Relaxed surfaces of BiS2Sc4 (Pnma)

Miller indices refer to the conventional cell with roughly a = 11.4 Å, b = 3.8 Å, c = 13.4 Å. A slab's termination, or an adsorbate's site, needn't be the most stable one. Unless it was free, the lattice is the bulk crystal's, which may come from another functional.

A (013) slab (16 Bi, 32 S and 64 Sc atoms, net moment 4.9 μB), relaxed in r2SCAN:
112
Lattice="11.4189 0 0 0 17.6024 0 0 0 26.8739" pbc="T T F"
S 10.615 0.575 7.628
S 6.513 9.376 7.628
Bi 8.406 4.85 8.117
Bi 8.723 13.651 8.117
Sc 7.009 2.189 8.846
Sc 8.048 7.784 8.805
Sc 10.119 10.99 8.846
Sc 9.08 16.585 8.805
S 10.498 8.407 8.894
S 6.631 17.208 8.894
Sc 10.372 2.629 9.056
S 4.575 2.698 9.057
Sc 5.421 5.072 9.062
Sc 6.756 11.43 9.056
S 1.134 11.499 9.057
Sc 0.288 13.873 9.062
Bi 2.636 6.365 9.242
Sc 4.7 8.62 9.235
Bi 3.073 15.166 9.242
Sc 1.009 17.421 9.235
Sc 11.034 5.893 9.485
Sc 6.095 14.694 9.485
Sc 4.29 0.265 9.707
Sc 1.419 9.066 9.707
Sc 2.237 3.404 9.87
Sc 3.472 12.205 9.87
S 6.268 7.026 10.38
S 10.861 15.827 10.38
S 0.595 1.677 10.796
S 5.114 10.479 10.796
Bi 8.441 2.345 11.333
Sc 7.985 5.336 11.291
Bi 8.688 11.147 11.333
Sc 9.144 14.137 11.291
Sc 10.071 8.484 11.502
Sc 7.057 17.285 11.502
Sc 5.376 2.862 11.624
Sc 0.334 11.664 11.624
S 10.39 5.977 11.937
S 6.739 14.778 11.937
Sc 10.4 0.092 11.973
Sc 4.598 6.193 12.031
Sc 6.728 8.894 11.973
Sc 1.112 14.994 12.031
S 4.748 0.425 12.185
Sc 11.099 3.556 12.224
S 0.961 9.226 12.185
Sc 6.03 12.357 12.224
Sc 1.369 6.696 12.367
Sc 4.34 15.497 12.367
Sc 2.289 0.953 12.6
Sc 3.421 9.754 12.6
Bi 2.689 4.017 12.687
Bi 3.02 12.818 12.687
S 6.364 4.655 13.2
S 10.764 13.457 13.2
S 5.055 8.042 13.674
S 0.655 16.844 13.674
Bi 8.73 8.681 14.187
Bi 8.399 17.483 14.187
Sc 7.998 2.944 14.274
Sc 9.13 11.745 14.274
Sc 10.049 6.002 14.507
Sc 7.079 14.803 14.507
Sc 5.389 0.341 14.65
S 10.458 3.471 14.689
Sc 0.32 9.142 14.65
S 6.671 12.273 14.689
Sc 6.821 6.505 14.843
Sc 10.307 15.306 14.843
Sc 4.691 3.804 14.901
S 1.029 6.721 14.937
Sc 1.019 12.605 14.901
S 4.68 15.522 14.937
Sc 11.085 1.034 15.25
Sc 6.043 9.836 15.25
Sc 1.348 4.214 15.372
Sc 4.362 13.015 15.372
Bi 2.731 1.551 15.541
Bi 2.978 10.353 15.541
Sc 3.434 7.362 15.583
Sc 2.275 16.164 15.583
S 6.305 2.219 16.077
S 10.824 11.021 16.077
S 5.151 5.672 16.493
S 0.558 14.473 16.493
Sc 7.947 0.493 17.004
Sc 9.182 9.294 17.004
Sc 10 3.632 17.167
Sc 7.129 12.433 17.167
Sc 0.385 6.805 17.389
Sc 5.324 15.606 17.389
Sc 6.719 4.078 17.639
Bi 8.783 6.333 17.632
Sc 10.41 12.879 17.639
Bi 8.345 15.134 17.632
S 10.284 1.199 17.817
Sc 4.662 1.268 17.818
Sc 5.998 7.626 17.812
S 6.844 10 17.817
Sc 1.047 10.069 17.818
Sc 11.131 16.427 17.812
Sc 1.3 1.708 18.028
S 0.921 4.291 17.979
Sc 4.41 10.509 18.028
S 4.788 13.092 17.979
Sc 3.371 4.914 18.069
Sc 2.339 13.715 18.069
Bi 3.013 7.848 18.757
Bi 2.696 16.649 18.757
S 4.906 3.322 19.246
S 0.804 12.123 19.246

A (113) slab (16 Bi, 32 S and 64 Sc atoms, net moment 11.5 μB), relaxed in r2SCAN:
112
Lattice="12.0325 0 0 3.5874 17.233 0 0 0 26.5402" pbc="T T F"
S 11.072 12.231 7.828
Sc 2.375 0.666 7.895
S 6.146 15.432 7.978
Bi 5.215 1.335 8.488
Sc 3.721 3.886 8.534
Bi 6.43 10.111 8.496
S 1.342 2.907 8.565
S 7.715 6.095 8.734
Bi 11.805 7.504 8.748
Sc 5.866 13.041 8.709
Bi 14 16.05 8.838
Sc 8.863 8.327 8.972
Sc 8.863 11.928 9.022
S 9.07 2.688 9.078
Sc 9.949 5.12 9.12
Sc 5.518 7.212 9.069
S 3.191 6.188 9.249
Sc 6.779 3.817 9.304
Sc 11.99 10.435 9.324
Sc 11.487 14.236 9.282
Sc 8.361 15.643 9.311
Sc 7.897 0.392 9.549
Sc 11.338 1.591 9.573
Sc 14.616 13.223 9.831
S 2.375 10.606 9.994
Sc 1.091 4.969 10.129
Sc 4.817 15.892 10.183
S 9.793 10.123 10.472
S 9.364 13.736 10.634
Sc 2.531 1.855 10.724
Sc 2.246 8.089 10.685
S 4.796 13.417 10.916
Sc 4.613 10.886 11.15
Sc 7.807 6.309 11.426
Sc 4.191 5.023 11.502
S 0.407 0.596 11.568
Sc 7.627 9.727 11.633
Sc 8.821 2.842 11.703
S 6.603 4.067 11.813
Bi 5.166 7.99 11.799
Sc 10.874 8.197 11.763
Sc 5.654 1.692 11.851
Bi 10.672 5.213 11.894
Sc 7.132 13.486 11.905
Bi 7.361 16.589 11.896
Bi 12.763 13.78 12.007
Sc 13.786 16.644 12.039
S 7.88 0.487 12.097
Sc 10.292 11.927 12.12
Sc 10.245 15.502 12.199
S 2.064 3.789 12.252
Sc 13.446 10.87 12.434
Sc 11.925 2.657 12.863
S 13.149 8.383 12.963
Sc 3.59 13.597 13.129
S 8.72 7.953 13.205
S 8.096 11.536 13.335
Sc 13.225 5.892 13.411
S 3.667 11.106 13.577
Sc 4.891 16.832 13.677
Sc 3.37 8.619 14.106
Sc 6.571 3.987 14.341
S 14.752 15.7 14.289
S 5.348 1.769 14.443
Sc 6.524 7.562 14.42
Sc 3.029 2.845 14.501
Bi 4.053 5.709 14.533
Bi 9.454 2.9 14.644
Sc 9.683 6.003 14.636
Bi 6.144 14.276 14.646
Sc 7.574 0.564 14.689
Bi 11.649 11.499 14.741
S 10.213 15.422 14.727
Sc 5.942 11.292 14.777
Sc 7.994 16.647 14.837
Sc 9.188 9.762 14.907
S 0.789 1.66 14.973
Sc 12.625 14.465 15.039
Sc 9.008 13.18 15.114
Sc 12.203 8.603 15.39
S 12.02 6.072 15.624
Sc 10.697 0.401 15.816
S 7.452 5.753 15.906
Sc 2.538 11.4 15.855
S 7.022 9.366 16.068
Sc 11.999 3.597 16.357
Sc 3.693 14.52 16.411
S 2.408 8.883 16.547
Sc 2.2 6.266 16.71
Sc 1.89 0.665 16.967
Sc 5.331 1.864 16.991
Sc 8.454 3.846 17.229
Sc 4.825 9.053 17.217
Sc 10.036 15.671 17.236
Sc 5.328 5.253 17.259
S 13.625 13.301 17.291
Sc 6.867 14.369 17.42
Sc 7.953 7.561 17.518
Sc 11.298 12.276 17.471
S 7.746 16.801 17.462
Sc 7.952 11.162 17.568
Bi 2.816 3.439 17.702
Sc 10.949 6.448 17.832
Bi 5.011 11.985 17.792
S 9.1 13.394 17.807
Bi 10.386 9.378 18.044
Sc 13.094 15.603 18.006
S 15.474 16.582 17.975
Bi 8.013 0.92 18.052
Sc 10.854 1.59 18.645
S 10.669 4.057 18.562
S 5.744 7.258 18.712

A (100) slab (4 Bi, 8 S and 16 Sc atoms, net moment 2 μB), relaxed in r2SCAN:
28
Lattice="3.7932 0 0 0 13.4294 0 0 0 26.0588" pbc="T T F"
Bi 0.948 4.47 7.33
Sc 2.845 2.373 8.184
Sc 2.845 6.227 8.83
S 0.948 7.998 9.115
Sc 0.948 12.364 9.111
S 0.948 1.396 9.524
Sc 2.845 9.538 9.924
Sc 0.948 3.826 10.484
S 2.845 11.947 10.715
Sc 2.845 0.972 11.209
S 2.845 5.407 11.225
Sc 0.948 7.103 11.566
Sc 0.948 11.373 12.398
Bi 2.845 9.025 12.906
Bi 0.948 2.31 13.152
Sc 2.845 4.659 13.661
Sc 2.845 0.388 14.493
Sc 0.948 7.686 14.849
S 0.948 12.122 14.833
S 0.948 5.233 15.344
Sc 2.845 10.54 15.575
Sc 0.948 2.824 16.135
S 2.845 8.111 16.535
S 2.845 1.283 16.944
Sc 2.845 5.649 16.948
Sc 0.948 12.942 17.229
Sc 0.948 9.088 17.874
Bi 2.845 11.184 18.728

A (401) slab (16 Bi, 32 S and 64 Sc atoms, net moment 2.5 μB), relaxed in r2SCAN:
112
Lattice="3.7932 0 0 0 54.9179 0 0 0 26.1021" pbc="T T F"
S 0.948 27.845 7.629
Bi 0.948 17.183 7.654
Sc 2.845 53.68 7.844
Sc 0.948 25.334 7.881
S 2.845 31.958 8.299
S 0.948 52.029 8.287
Sc 0.948 30.282 8.394
Bi 0.948 41.864 8.555
Sc 2.845 4.017 8.703
S 0.948 20.994 8.707
Sc 2.845 19.204 8.772
Sc 0.948 1.387 8.878
Sc 2.845 15.325 8.892
Sc 0.948 33.578 8.851
S 2.845 6.482 8.971
Bi 2.845 10.37 9.004
Sc 2.845 44.116 9.019
Sc 2.845 22.686 9.189
Sc 0.948 38.115 9.181
Sc 0.948 47.846 9.243
Sc 2.845 27.731 9.347
Bi 2.845 35.877 9.442
Sc 0.948 8.132 9.465
S 2.845 25.22 9.487
Sc 2.845 50.723 9.487
S 2.845 0.045 9.95
S 0.948 45.461 10.038
S 0.948 14.426 10.323
Sc 2.845 40.682 10.514
Sc 0.948 53.338 10.555
Sc 0.948 11.878 10.696
Sc 0.948 17.12 10.848
S 2.845 48.533 10.756
Bi 0.948 3.625 10.97
Bi 0.948 29.295 11.137
Sc 2.845 31.733 11.067
Sc 0.948 24.84 11.189
S 2.845 18.842 11.281
Sc 0.948 20.575 11.272
S 0.948 39.178 11.367
Sc 2.845 5.968 11.597
Sc 0.948 43.347 11.556
Sc 2.845 46.207 11.648
Sc 0.948 34.827 11.746
S 0.948 7.702 11.943
Sc 2.845 1.473 11.986
Sc 2.845 9.47 12.081
Sc 2.845 14.537 12.093
Sc 2.845 37.688 12.113
Bi 2.845 22.681 12.243
Sc 0.948 49.448 12.282
Bi 2.845 51.849 12.349
S 2.845 12.047 12.419
Sc 2.845 27.547 12.659
S 0.948 32.533 12.742
S 2.845 42.026 12.674
S 0.948 26.028 13.428
S 2.845 35.521 13.36
Sc 0.948 40.507 13.443
S 0.948 1.089 13.683
Bi 0.948 16.205 13.753
Sc 2.845 18.606 13.82
Bi 0.948 45.373 13.859
Sc 0.948 3.666 14.022
Sc 0.948 30.365 13.989
Sc 0.948 53.516 14.009
Sc 0.948 11.663 14.116
S 2.845 5.434 14.159
Sc 2.845 33.227 14.356
Sc 0.948 7.168 14.505
Sc 0.948 21.847 14.454
Sc 2.845 24.707 14.546
S 2.845 28.875 14.735
Sc 2.845 47.479 14.83
S 0.948 49.212 14.821
Sc 2.845 43.214 14.913
Sc 0.948 36.321 15.035
Bi 2.845 38.758 14.965
Bi 2.845 9.511 15.132
S 0.948 19.521 15.346
Sc 2.845 50.934 15.254
Sc 2.845 1.258 15.406
Sc 2.845 14.715 15.547
Sc 0.948 27.371 15.588
S 2.845 53.628 15.779
S 2.845 22.592 16.064
S 0.948 13.091 16.152
Sc 2.845 5.004 16.637
Sc 0.948 17.331 16.615
S 0.948 42.834 16.615
Bi 0.948 32.177 16.66
Sc 0.948 40.323 16.755
Sc 2.845 20.208 16.859
Sc 2.845 29.938 16.921
Sc 0.948 45.367 16.913
Bi 0.948 2.766 17.099
S 0.948 6.654 17.131
Sc 0.948 23.938 17.083
Sc 2.845 11.748 17.224
Sc 0.948 52.729 17.21
Sc 2.845 34.476 17.251
Sc 0.948 48.85 17.33
Sc 0.948 9.119 17.399
S 2.845 47.06 17.395
Bi 2.845 26.19 17.547
Sc 2.845 37.771 17.708
S 2.845 16.024 17.815
S 0.948 36.096 17.803
Sc 2.845 42.72 18.221
Sc 0.948 14.374 18.258
Bi 2.845 50.871 18.448
S 2.845 40.208 18.473

A (103) slab (12 Bi, 24 S and 48 Sc atoms, net moment 7.2 μB), relaxed in r2SCAN with the first 34 atoms held:
84
Lattice="3.7932 0 0 0 36.795 0 0 0 28.8642" pbc="T T F"
Sc 2.845 27.486 11.738
Sc 0.948 32.825 11.842
S 2.845 2.911 11.85
S 0.948 12.622 12.846
Sc 2.845 19.503 12.854
Sc 0.948 24.841 12.958
Sc 0.948 1.678 13.079
Bi 2.845 16.452 13.3
S 0.948 6.624 13.433
Bi 2.845 22.551 13.385
Sc 2.845 4.875 13.48
Sc 2.845 30.363 13.559
S 2.845 32.895 13.581
Sc 2.845 8.322 13.695
Sc 2.845 35.443 13.72
S 2.845 26.265 13.921
Sc 2.845 11.67 14.314
Sc 0.948 14.494 14.55
S 0.948 36.694 14.944
Sc 0.948 27.516 15.144
Sc 0.948 17.842 15.169
S 0.948 30.064 15.283
Sc 0.948 32.596 15.305
S 2.845 19.54 15.431
Sc 0.948 21.289 15.384
Bi 0.948 3.613 15.479
Bi 0.948 9.712 15.564
Sc 2.845 24.486 15.785
Sc 2.845 1.323 15.906
Sc 0.948 6.661 16.01
S 2.845 13.542 16.018
S 0.948 23.253 17.014
Sc 2.845 30.134 17.022
Sc 0.948 35.472 17.126
Sc 2.845 3.374 7.662
S 0.948 2.021 8.63
Bi 2.845 5.965 8.905
Sc 2.845 8.946 8.881
Bi 2.845 11.948 9.013
Sc 0.948 14.231 9.007
S 0.948 32.864 9.006
S 2.845 22.022 9.417
S 2.845 15.846 9.516
Sc 2.845 19.496 9.539
Sc 2.845 34.459 9.61
Sc 2.845 31.317 9.701
Sc 2.845 1.06 10.138
Sc 0.948 3.958 10.416
Sc 2.845 24.312 10.458
S 0.948 26.055 10.652
Sc 0.948 7.278 10.964
Sc 0.948 16.789 11.012
Sc 0.948 10.784 11.087
S 0.948 19.3 11.149
Sc 0.948 21.768 11.15
S 2.845 9.013 11.344
Bi 0.948 29.754 11.293
Bi 0.948 35.886 11.385
Sc 2.845 13.874 11.549
Sc 0.948 12.29 17.315
S 0.948 17.151 17.52
Bi 2.845 27.073 17.48
Bi 2.845 33.205 17.571
Sc 2.845 4.396 17.714
S 2.845 6.864 17.715
Sc 2.845 15.38 17.777
Sc 2.845 9.375 17.853
Sc 2.845 18.886 17.9
S 2.845 0.109 18.213
Sc 0.948 1.852 18.406
Sc 2.845 22.206 18.448
Sc 0.948 25.104 18.726
Sc 0.948 31.642 19.163
Sc 0.948 6.668 19.325
S 0.948 10.318 19.348
Sc 0.948 28.5 19.254
S 0.948 4.142 19.447
Sc 2.845 11.933 19.857
Bi 0.948 14.216 19.851
S 2.845 30.095 19.858
Sc 0.948 17.218 19.984
Bi 0.948 20.199 19.959
S 2.845 24.143 20.235
Sc 0.948 22.79 21.202

A (101) slab (8 Bi, 16 S and 32 Sc atoms, net moment 3.9 μB), relaxed in r2SCAN with the first 26 atoms held:
56
Lattice="3.7932 0 0 0 17.6278 0 0 0 31.5124" pbc="T T F"
Sc 2.845 3.128 11.952
Sc 0.948 17.497 12.002
Sc 2.845 11.324 12.477
Bi 0.948 9.007 12.653
S 2.845 5.348 13.168
S 0.948 2.049 13.329
Bi 2.845 16.017 13.845
Sc 0.948 13.701 14.021
Sc 0.948 4.269 14.546
Sc 2.845 7.527 14.496
Sc 2.845 1.288 14.894
S 2.845 12.168 14.864
Sc 0.948 10.501 15.363
Sc 0.948 16.358 16.149
S 0.948 8.052 16.165
Bi 2.845 3.723 16.804
S 2.845 0.103 17.183
Sc 2.845 13.128 17.228
Sc 0.948 5.943 17.511
Sc 2.845 8.851 17.686
Sc 0.948 1.666 17.968
S 0.948 14.691 18.014
Bi 0.948 11.07 18.393
S 2.845 6.742 19.031
Sc 2.845 16.064 19.047
Sc 2.845 4.293 19.834
S 0.948 0.518 7.357
Sc 0.948 8.794 7.508
S 2.845 10.307 8.084
Bi 2.845 13.905 8.113
Sc 2.845 1.418 8.686
Sc 0.948 16.114 8.804
Sc 2.845 5.796 8.875
Sc 0.948 11.788 9.286
S 0.948 7.327 9.439
Bi 0.948 3.605 9.65
Sc 2.845 8.863 10.248
S 2.845 17.09 10.282
Sc 2.845 14.569 11.13
Sc 0.948 6.081 11.626
S 0.948 12.868 11.628
S 0.948 2.65 20.324
Sc 0.948 13.515 20.326
Sc 2.845 10.627 20.638
Sc 0.948 7.232 20.694
Sc 2.845 1.151 21.212
Bi 0.948 16.448 21.288
S 0.948 9.48 21.939
S 2.845 12.774 21.933
Sc 0.948 3.521 22.7
Bi 2.845 5.858 22.69
Sc 2.845 15.033 23.063
Sc 0.948 11.664 23.247
Sc 2.845 8.749 23.381
S 2.845 1.974 23.68
Sc 0.948 0.227 23.856

A (102) slab (8 Bi, 16 S and 32 Sc atoms, net moment 5.6 μB), relaxed in r2SCAN with the first 23 atoms held:
56
Lattice="3.7932 0 0 0 26.4937 0 0 0 27.2777" pbc="T T F"
Sc 0.948 7.988 11.585
S 2.845 3.608 11.746
S 2.845 16.503 11.676
Sc 2.845 20.607 11.964
S 2.845 9.624 12.11
Sc 0.948 11.359 12.339
S 2.845 23.104 12.384
Sc 0.948 2.198 12.766
Sc 2.845 25.598 12.923
Sc 0.948 17.546 13.081
Sc 2.845 14.453 13.238
S 0.948 20.041 13.62
Sc 2.845 5.292 13.665
S 0.948 7.026 13.893
Sc 0.948 22.537 14.04
S 0.948 0.148 14.327
S 0.948 13.042 14.257
Sc 2.845 8.662 14.419
Bi 2.845 16.753 15.308
Sc 2.845 19.836 15.348
Bi 0.948 3.731 15.44
Sc 2.845 1.402 15.501
Sc 2.845 11.871 15.557
Sc 2.845 4.693 7.661
S 0.948 23.755 7.874
Sc 2.845 22.111 8.324
S 0.948 3.216 8.422
S 0.948 16.655 8.555
Sc 2.845 25.248 8.706
Bi 2.845 7.048 9.297
Sc 2.845 17.912 9.58
Bi 0.948 20.299 9.65
Sc 2.845 9.996 9.7
Sc 2.845 2.04 9.767
Sc 0.948 4.851 10.49
Bi 2.845 12.874 10.477
Sc 0.948 15.18 10.547
Sc 0.948 23.311 10.646
Bi 0.948 26.393 10.682
Sc 0.948 14.605 16.288
Sc 0.948 6.755 16.41
Bi 0.948 9.76 16.439
Bi 2.845 22.89 16.357
Sc 0.948 25.258 16.427
Sc 0.948 17.897 17.292
S 2.845 13.451 17.652
Sc 0.948 21.05 17.654
S 2.845 26.46 17.682
Sc 2.845 4.236 17.753
Sc 0.948 1.651 18.068
S 2.845 6.662 18.104
S 2.845 19.405 18.11
Sc 0.948 11.915 18.398
Sc 2.845 9.109 18.661
S 0.948 3.768 19.433
Sc 0.948 6.3 19.675

A (201) slab (8 Bi, 16 S and 32 Sc atoms, net moment 4.1 μB), relaxed in r2SCAN:
56
Lattice="3.7932 0 0 0 29.1854 0 0 0 25.2963" pbc="T T F"
Sc 0.948 23.751 7.979
Bi 2.845 9.29 8.076
S 2.845 17.673 8.494
S 2.845 5.461 8.629
Sc 2.845 26.624 8.596
Sc 2.845 2.996 8.732
Sc 0.948 19.354 8.66
S 0.948 13.569 8.776
Bi 2.845 21.677 8.776
Sc 0.948 7.155 8.857
Sc 0.948 16.089 9.002
Sc 0.948 0.465 9.257
Sc 0.948 11.108 9.462
S 0.948 25.399 9.755
S 2.845 28.439 10.403
Sc 2.845 13.823 10.478
Sc 2.845 24.124 10.858
Bi 0.948 2.935 11.037
S 2.845 11.427 11.166
Sc 0.948 21.245 11.218
Sc 2.845 5.345 11.305
Sc 2.845 8.876 11.254
Sc 2.845 18.031 11.253
S 0.948 7.118 11.373
Sc 0.948 27.132 11.472
Bi 0.948 15.694 11.908
Sc 2.845 0.922 12.346
S 2.845 22.323 12.605
S 0.948 19.221 12.691
Sc 0.948 11.437 12.95
Bi 2.845 25.85 13.388
Sc 2.845 14.412 13.825
S 2.845 5.241 13.923
Sc 0.948 3.483 14.043
Sc 0.948 7.014 13.992
Sc 0.948 23.513 14.044
S 0.948 0.932 14.13
Sc 2.845 20.299 14.078
Bi 2.845 9.424 14.259
Sc 0.948 17.42 14.439
Sc 0.948 27.721 14.818
S 0.948 13.105 14.893
S 2.845 16.145 15.541
Sc 2.845 1.251 15.834
Sc 2.845 11.894 16.04
Sc 2.845 25.456 16.294
Sc 2.845 5.204 16.439
Bi 0.948 19.867 16.52
S 2.845 27.975 16.52
Sc 0.948 9.363 16.564
Sc 2.845 22.19 16.637
S 0.948 6.898 16.668
Sc 0.948 14.92 16.7
S 0.948 23.872 16.802
Bi 0.948 3.069 17.22
Sc 2.845 17.794 17.317

A (302) slab (16 Bi, 32 S and 64 Sc atoms, net moment 9.4 μB), relaxed in r2SCAN:
112
Lattice="3.7932 0 0 0 46.311 0 0 0 27.6252" pbc="T T F"
Sc 0.948 3.456 7.43
Sc 2.845 26.054 7.626
Sc 2.845 11.244 7.949
Sc 0.948 28.749 7.873
Sc 2.845 41.909 7.901
Sc 2.845 0.165 8.159
S 2.845 39.491 8.166
S 2.845 4.843 8.273
S 2.845 16.737 8.308
Sc 0.948 18.429 8.286
Bi 2.845 20.736 8.394
Bi 0.948 44.166 8.439
S 0.948 24.538 8.522
S 0.948 35.502 8.895
S 0.948 1.577 8.985
S 0.948 12.606 9.041
Bi 0.948 31.525 9.048
Sc 2.845 37.191 8.991
Bi 2.845 8.418 9.055
Sc 0.948 15.243 9.064
S 2.845 27.882 9.317
Sc 2.845 33.789 9.549
Sc 0.948 5.972 9.794
Sc 2.845 23.498 9.953
Sc 0.948 40.064 9.995
Sc 2.845 2.948 10.071
Sc 0.948 26.421 10.299
Sc 0.948 10.386 10.401
Sc 2.845 13.169 10.705
Sc 2.845 43.201 10.669
Sc 0.948 20.66 10.761
Sc 2.845 29.907 10.802
Sc 0.948 46.225 10.911
Sc 2.845 17.353 11.049
Sc 0.948 35.904 11.491
Bi 2.845 38.284 11.711
S 0.948 41.886 11.863
S 2.845 11.021 12.046
Bi 0.948 15.089 12.035
S 2.845 21.884 11.978
S 2.845 34.235 12.031
Sc 0.948 32.492 12.134
Sc 2.845 8.34 12.212
S 0.948 6.584 12.315
S 0.948 18.696 12.307
S 2.845 45.169 12.315
Bi 0.948 2.624 12.413
Bi 2.845 25.484 12.404
S 0.948 29.904 12.516
Sc 2.845 4.908 12.753
Sc 0.948 23.23 13.107
Sc 2.845 40.868 13.304
Sc 0.948 27.565 13.483
Sc 0.948 43.858 13.456
Sc 2.845 19.926 13.551
Sc 0.948 10.824 13.754
Sc 2.845 0.859 13.871
Sc 2.845 30.429 14.142
Sc 0.948 38.068 14.074
Sc 2.845 14.136 14.169
Sc 0.948 17.126 14.321
Sc 2.845 34.764 14.518
Sc 0.948 6.775 14.873
S 2.845 28.09 15.109
Bi 2.845 9.058 15.212
Bi 0.948 32.51 15.221
S 2.845 5.099 15.311
S 0.948 12.825 15.31
S 2.845 39.297 15.319
Sc 0.948 3.343 15.414
Sc 2.845 25.502 15.491
S 0.948 0.662 15.579
S 0.948 23.759 15.594
S 0.948 36.11 15.647
Bi 2.845 42.905 15.59
S 2.845 16.108 15.762
Bi 0.948 19.71 15.914
Sc 2.845 22.09 16.134
Sc 0.948 40.641 16.576
Sc 2.845 11.768 16.715
Sc 0.948 28.087 16.823
Sc 2.845 37.334 16.864
Sc 0.948 44.825 16.92
Sc 0.948 14.793 16.956
Sc 2.845 1.297 17.224
Sc 2.845 31.572 17.326
Sc 0.948 8.735 17.554
Sc 2.845 17.93 17.63
Sc 0.948 34.496 17.673
Sc 2.845 5.71 17.831
Sc 0.948 24.205 18.077
S 0.948 30.112 18.308
Bi 0.948 3.265 18.57
S 2.845 10.106 18.64
Sc 0.948 20.803 18.634
Bi 2.845 26.469 18.578
Sc 2.845 42.751 18.561
S 2.845 45.388 18.584
S 2.845 22.492 18.731
S 2.845 33.456 19.103
Bi 2.845 13.828 19.186
Bi 0.948 37.258 19.231
Sc 2.845 39.565 19.339
S 0.948 41.257 19.317
S 0.948 6.84 19.353
Sc 0.948 11.518 19.466
S 0.948 18.502 19.459
Sc 0.948 0.439 19.676
Sc 0.948 16.085 19.724
Sc 2.845 29.245 19.752
Sc 0.948 31.94 19.999
Sc 2.845 8.227 20.195

A (001) slab (4 Bi, 8 S and 16 Sc atoms, net moment 3.2 μB), relaxed in r2SCAN with the first 12 atoms held:
28
Lattice="3.7932 0 0 0 11.4189 0 0 0 27.4194" pbc="T T F"
Sc 0.948 10.41 11.403
S 0.948 4.703 11.661
S 2.845 0.668 11.779
Sc 0.948 2.279 12.462
Bi 2.845 8.434 12.636
Sc 2.845 5.402 13.255
Sc 2.845 11.111 14.165
Bi 2.845 2.725 14.783
Sc 0.948 7.988 14.958
S 2.845 6.377 15.64
S 0.948 10.412 15.758
Sc 0.948 4.701 16.016
Sc 0.948 6.1 7.631
Bi 0.948 3.136 7.84
S 0.948 10.817 8.817
Sc 2.845 9.09 9.036
Sc 2.845 1.08 9.243
S 2.845 6.58 9.176
Sc 2.845 4.222 10.014
Sc 0.948 7.02 10.842
Sc 0.948 1.31 16.577
Sc 2.845 9.932 17.405
S 2.845 0.871 18.244
Sc 2.845 6.789 18.176
Sc 2.845 3.38 18.383
S 0.948 5.107 18.603
Bi 0.948 8.846 19.579
Sc 0.948 0.39 19.789

A (203) slab (12 Bi, 24 S and 48 Sc atoms, net moment 11.6 μB), relaxed in r2SCAN with the first 39 atoms held:
84
Lattice="3.7932 0 0 0 43.5307 0 0 0 28.1601" pbc="T T F"
Sc 2.845 31.95 11.795
Sc 0.948 35.037 12.051
S 2.845 40.638 12.099
Sc 2.845 26.054 12.196
Sc 2.845 18.714 12.303
S 2.845 4.128 12.398
Bi 2.845 13.514 12.464
Bi 0.948 21.03 12.552
S 0.948 30.417 12.618
Sc 0.948 15.83 12.712
Sc 0.948 8.491 12.82
S 0.948 37.438 12.916
Sc 2.845 43.039 12.965
Sc 0.948 2.594 13.22
S 2.845 10.042 13.558
Sc 0.948 39.856 13.665
Sc 2.845 29.083 13.75
Sc 0.948 23.798 13.936
Sc 0.948 11.731 14.015
S 2.845 16.917 14.043
Bi 2.845 33.955 14.153
Bi 0.948 26.848 14.385
S 0.948 0.355 14.496
Sc 2.845 5.541 14.523
Sc 2.845 37.005 14.602
Sc 0.948 31.72 14.788
Sc 2.845 20.947 14.874
S 0.948 7.23 14.98
Sc 2.845 14.678 15.318
Sc 0.948 17.764 15.574
S 2.845 23.365 15.622
Sc 2.845 8.781 15.718
Sc 2.845 1.442 15.826
S 2.845 30.386 15.92
Bi 2.845 39.773 15.986
Bi 0.948 3.758 16.075
S 0.948 13.144 16.141
Sc 0.948 42.089 16.235
Sc 0.948 34.749 16.343
S 0.948 34.739 7.416
S 0.948 41.871 7.712
Sc 2.845 40.186 7.938
Sc 2.845 5.757 8.502
Sc 2.845 35.861 8.573
Sc 2.845 43.244 8.732
Bi 2.845 30.699 8.938
Bi 0.948 38.207 9.012
S 0.948 4.189 9.058
Sc 0.948 33.006 9.206
Sc 0.948 25.628 9.408
S 2.845 27.198 9.831
Sc 2.845 2.837 10.231
Bi 2.845 7.883 10.428
Sc 0.948 41.063 10.393
S 2.845 34.222 10.48
Sc 0.948 28.909 10.555
Bi 0.948 0.59 10.843
S 0.948 17.636 11.046
Sc 2.845 10.771 11.236
Sc 0.948 5.535 11.323
Sc 2.845 22.903 11.278
Sc 2.845 38.255 11.34
S 0.948 24.504 11.541
S 0.948 20.188 16.396
Sc 2.845 25.78 16.406
Sc 0.948 28.775 16.555
Sc 0.948 37.82 17.084
Sc 0.948 22.612 17.18
Sc 2.845 11.887 17.319
S 2.845 36.142 17.327
Sc 0.948 6.635 17.442
S 2.845 43.16 17.694
Bi 0.948 9.642 17.844
Bi 2.845 16.791 17.809
Sc 2.845 19.754 17.947
Sc 0.948 14.498 18.29
Sc 0.948 1.267 18.366
Sc 2.845 3.91 18.424
S 2.845 6.284 19.099
S 2.845 13.205 19.567
Sc 2.845 8.668 19.927
S 0.948 3.2 20.007
Sc 0.948 11.542 20.069
Sc 0.948 5.687 20.591
